Relaxed structures: F-43m ScPtSb(100) on I4/mmm Sr2ZnN2(001)

4 cells of ScPtSb(100) on 5 of Sr2ZnN2(001), with [01-1] along [2-10]; the film is strained by −4.2% and −4.2% in the plane and +4.8% along its normal. The learned potential PET-MAD placed the film on the substrate, for up to three pairs of terminations. DFT then relaxed up to 6 Å on each side of the interface, with the rest of the substrate held and the rest of the film rigid, and the same atoms of each slab alone.

The interface (40 N, 28 Pt, 28 Sb, 28 Sc, 40 Sr and 20 Zn atoms), relaxed in r2SCAN+rVV10:
184
Lattice="3.8412 7.6824 0 -7.6824 3.8412 0 0 0 61.44" pbc="T T F"
Sr -7.677 3.843 6.671
Sr -3.836 3.843 6.671
Sr 0.005 3.843 6.671
Sr -3.836 7.684 6.671
Sr 0.005 7.684 6.671
N -1.917 1.92 6.961
N -5.758 5.762 6.961
N -1.917 5.762 6.961
N 1.924 5.762 6.961
N -1.917 9.603 6.961
Zn -1.919 1.922 8.782
Zn -5.76 5.763 8.782
Zn -1.919 5.763 8.782
Zn 1.922 5.763 8.782
Zn -1.919 9.604 8.782
N -1.922 1.92 10.605
N -5.763 5.762 10.605
N -1.922 5.762 10.605
N 1.92 5.762 10.605
N -1.922 9.603 10.605
Sr -3.845 3.841 10.788
Sr -0.004 3.841 10.788
Sr -3.845 7.682 10.788
Sr -0.004 7.682 10.788
Sr 3.837 7.682 10.788
Sr -1.921 1.921 13.132
Sr -5.762 5.762 13.132
Sr -1.921 5.762 13.132
Sr 1.921 5.762 13.132
Sr -1.921 9.603 13.132
N 0 0 13.328
N -3.841 3.841 13.328
N 0 3.841 13.328
N -3.841 7.682 13.328
N 0 7.682 13.328
Zn 0 0 15.154
Zn -3.841 3.841 15.154
Zn 0 3.841 15.154
Zn -3.841 7.682 15.154
Zn 0 7.682 15.154
N 0 0 16.98
N -3.841 3.841 16.98
N 0 3.841 16.98
N -3.841 7.682 16.98
N 0 7.682 16.98
Sr -1.921 1.921 17.177
Sr -5.762 5.762 17.177
Sr -1.921 5.762 17.177
Sr 1.921 5.762 17.177
Sr -1.921 9.603 17.177
Sr 0 0 19.524
Sr -3.841 3.841 19.524
Sr 0 3.841 19.524
Sr -3.841 7.682 19.524
Sr 0 7.682 19.524
N -1.921 1.921 19.72
N -5.762 5.762 19.72
N -1.921 5.762 19.72
N 1.921 5.762 19.72
N -1.921 9.603 19.72
Zn -1.921 1.921 21.546
Zn -5.762 5.762 21.546
Zn -1.921 5.762 21.546
Zn 1.921 5.762 21.546
Zn -1.921 9.603 21.546
N -1.921 1.921 23.372
N -5.762 5.762 23.372
N -1.921 5.762 23.372
N 1.921 5.762 23.372
N -1.921 9.603 23.372
Sr 0 0 23.568
Sr -3.841 3.841 23.568
Sr 0 3.841 23.568
Sr -3.841 7.682 23.568
Sr 0 7.682 23.568
Sr -1.911 1.911 25.886
Sr -5.762 5.774 25.945
Sr -1.913 5.755 25.944
Sr 1.918 5.776 25.886
Sr -1.917 9.606 25.93
N -7.669 3.84 26.013
N 0.002 3.842 26.045
N -0.01 7.686 26.014
N -3.842 3.84 26.268
N -3.834 7.688 26.266
Zn -7.599 3.838 27.824
Zn -0.058 7.705 27.825
Zn 0.012 3.851 27.864
Zn -3.834 3.801 28.09
Zn -3.821 7.747 28.089
N -7.605 3.863 29.62
N -0.022 7.705 29.621
N 0.026 3.862 29.668
Sr -1.786 1.794 29.807
Sr 1.828 5.918 29.801
N -3.778 3.9 29.939
N -3.851 7.67 29.938
Sr -1.833 5.749 30.189
Sr -5.804 5.818 30.193
Sr -1.895 9.626 30.198
Pt -3.251 3.285 31.861
Pt -4.375 8.295 31.859
Sb 0.027 8.678 33.392
Sb -3.807 10.6 33.387
Sc -0.992 2 33.593
Sb -1.855 4.887 33.555
Sc 1.054 5.758 33.593
Sb -5.768 6.709 33.558
Sc -4.885 3.924 33.677
Sc -2.737 7.674 33.676
Pt 1.952 7.721 35.207
Pt 0.031 3.88 35.265
Pt -3.81 5.8 35.3
Pt -1.89 9.641 35.266
Sc 0.039 8.683 36.848
Sc -3.817 10.601 36.848
Sb -0.931 1.952 36.878
Sb -4.778 3.876 36.904
Sc -1.888 4.837 36.886
Sb 0.994 5.809 36.878
Sc -5.732 6.765 36.886
Sb -2.842 7.724 36.904
Pt -2.85 2.92 38.528
Pt -6.691 4.84 38.528
Pt -0.929 6.761 38.528
Pt -4.77 8.681 38.528
Sc -0.929 1.959 40.188
Sc -4.77 3.88 40.188
Sb -1.889 4.84 40.188
Sc 0.992 5.801 40.188
Sb -5.73 6.761 40.188
Sc -2.85 7.721 40.188
Sb 0.031 8.681 40.188
Sb -3.81 10.602 40.188
Pt 0.031 3.88 41.848
Pt -3.81 5.801 41.848
Pt 1.952 7.721 41.848
Pt -1.889 9.642 41.848
Sb -0.929 1.959 43.508
Sb -4.77 3.88 43.508
Sc -1.889 4.84 43.508
Sb 0.992 5.801 43.508
Sc -5.73 6.761 43.508
Sb -2.85 7.721 43.508
Sc 0.031 8.681 43.508
Sc -3.81 10.602 43.508
Pt -2.85 2.92 45.168
Pt -6.691 4.84 45.168
Pt -0.929 6.761 45.168
Pt -4.77 8.681 45.168
Sc -0.929 1.959 46.828
Sc -4.77 3.88 46.828
Sb -1.889 4.84 46.828
Sc 0.992 5.801 46.828
Sb -5.73 6.761 46.828
Sc -2.85 7.721 46.828
Sb 0.031 8.681 46.828
Sb -3.81 10.602 46.828
Pt 0.031 3.88 48.487
Pt -3.81 5.801 48.487
Pt 1.952 7.721 48.487
Pt -1.889 9.642 48.487
Sb -0.925 1.964 50.126
Sb -4.77 3.879 50.126
Sc -1.892 4.846 50.144
Sb 0.992 5.799 50.126
Sc -5.723 6.762 50.143
Sb -2.846 7.726 50.126
Sc 0.038 8.683 50.143
Sc -3.812 10.607 50.144
Pt -2.849 2.923 51.783
Pt -6.691 4.845 51.782
Pt -0.929 6.765 51.782
Pt -4.769 8.685 51.783
Sc -0.917 1.978 53.38
Sc -4.774 3.871 53.374
Sc 0.988 5.792 53.374
Sc -2.838 7.74 53.38
Sb -5.566 6.685 53.548
Sb 0.196 8.606 53.548
Sb -2.048 4.926 53.556
Sb -3.968 10.688 53.556
Pt 0.035 3.888 54.753
Pt -1.886 9.65 54.753

The strained slab of F-43m ScPtSb(100) alone (28 Pt, 28 Sb and 28 Sc atoms), relaxed in r2SCAN+rVV10:
84
Lattice="3.8412 7.6824 0 -7.6824 3.8412 0 0 0 35.84" pbc="T T F"
Pt -2.847 2.93 6.678
Pt -4.767 8.692 6.678
Sb -1.814 4.995 7.889
Sb -5.799 6.627 7.889
Sb -0.037 8.548 7.889
Sb -3.735 10.756 7.888
Sc -0.911 1.962 8.049
Sc -2.832 7.724 8.049
Sc -4.782 3.898 8.05
Sc 0.98 5.818 8.051
Pt 0.034 3.89 9.673
Pt -3.807 5.811 9.673
Pt 1.955 7.732 9.672
Pt -1.887 9.652 9.673
Sb -0.924 1.968 11.303
Sb -4.77 3.891 11.303
Sc -1.889 4.845 11.274
Sb 0.992 5.812 11.303
Sc -5.725 6.777 11.274
Sb -2.845 7.73 11.303
Sc 0.037 8.697 11.274
Sc -3.81 10.607 11.274
Pt -2.847 2.93 12.941
Pt -6.688 4.851 12.941
Pt -0.926 6.771 12.941
Pt -4.768 8.692 12.941
Sc -0.926 1.97 14.601
Sc -4.768 3.89 14.601
Sb -1.887 4.851 14.601
Sc 0.994 5.811 14.601
Sb -5.728 6.771 14.601
Sc -2.847 7.732 14.601
Sb 0.034 8.692 14.601
Sb -3.807 10.613 14.601
Pt 0.034 3.89 16.261
Pt -3.807 5.811 16.261
Pt 1.954 7.732 16.261
Pt -1.887 9.652 16.261
Sb -0.926 1.97 17.921
Sb -4.768 3.89 17.921
Sc -1.887 4.851 17.921
Sb 0.994 5.811 17.921
Sc -5.728 6.771 17.921
Sb -2.847 7.732 17.921
Sc 0.034 8.692 17.921
Sc -3.807 10.613 17.921
Pt -2.847 2.93 19.581
Pt -6.688 4.851 19.581
Pt -0.926 6.771 19.581
Pt -4.768 8.692 19.581
Sc -0.926 1.97 21.241
Sc -4.768 3.89 21.241
Sb -1.887 4.851 21.241
Sc 0.994 5.811 21.241
Sb -5.728 6.771 21.241
Sc -2.847 7.732 21.241
Sb 0.034 8.692 21.241
Sb -3.807 10.613 21.241
Pt 0.034 3.89 22.901
Pt -3.807 5.811 22.901
Pt 1.954 7.732 22.901
Pt -1.887 9.652 22.901
Sb -0.923 1.975 24.54
Sb -4.768 3.889 24.539
Sb 0.994 5.81 24.539
Sb -2.844 7.737 24.54
Sc -1.889 4.856 24.557
Sc -5.721 6.773 24.556
Sc 0.041 8.694 24.556
Sc -3.81 10.618 24.557
Pt -2.846 2.933 26.196
Pt -6.689 4.855 26.195
Pt -0.927 6.776 26.195
Pt -4.767 8.695 26.196
Sc -0.915 1.989 27.793
Sc -4.771 3.882 27.787
Sc 0.99 5.802 27.787
Sc -2.835 7.751 27.793
Sb -2.045 4.936 27.969
Sb -5.563 6.696 27.962
Sb 0.199 8.616 27.962
Sb -3.966 10.698 27.969
Pt 0.037 3.899 29.166
Pt -1.883 9.661 29.166
